Relaxed crystal structures

AlSiP3 (Pnma), relaxed in r2SCANh:
{"group": "Pnma", "cell": {"a": 5.878, "b": 9.865, "c": 6.105}, "sites": [["Al", "4a", 0, 0, 0], ["Si", "4c", 0.0003, 0.25, 0.4378], ["P", "4c", 0.1139, 0.25, 0.0882], ["P", "8d", 0.1101, 0.0587, 0.6067]]}

Cu2MgSiTe3S (Cm), relaxed in r2SCAN:
{"group": "Cm", "cell": {"a": 8.413, "b": 8.426, "c": 7.001, "beta": 125.73}, "sites": [["Cu", "4b", 0, 0.2248, 0], ["Mg", "2a", 0.456, 0, 0.4472], ["Si", "2a", 0.0051, 0, 0.4662], ["Te", "2a", 0.6324, 0, 0.2046], ["Te", "4b", 0.1252, 0.2359, 0.741], ["S", "2a", 0.0926, 0, 0.2268]]}
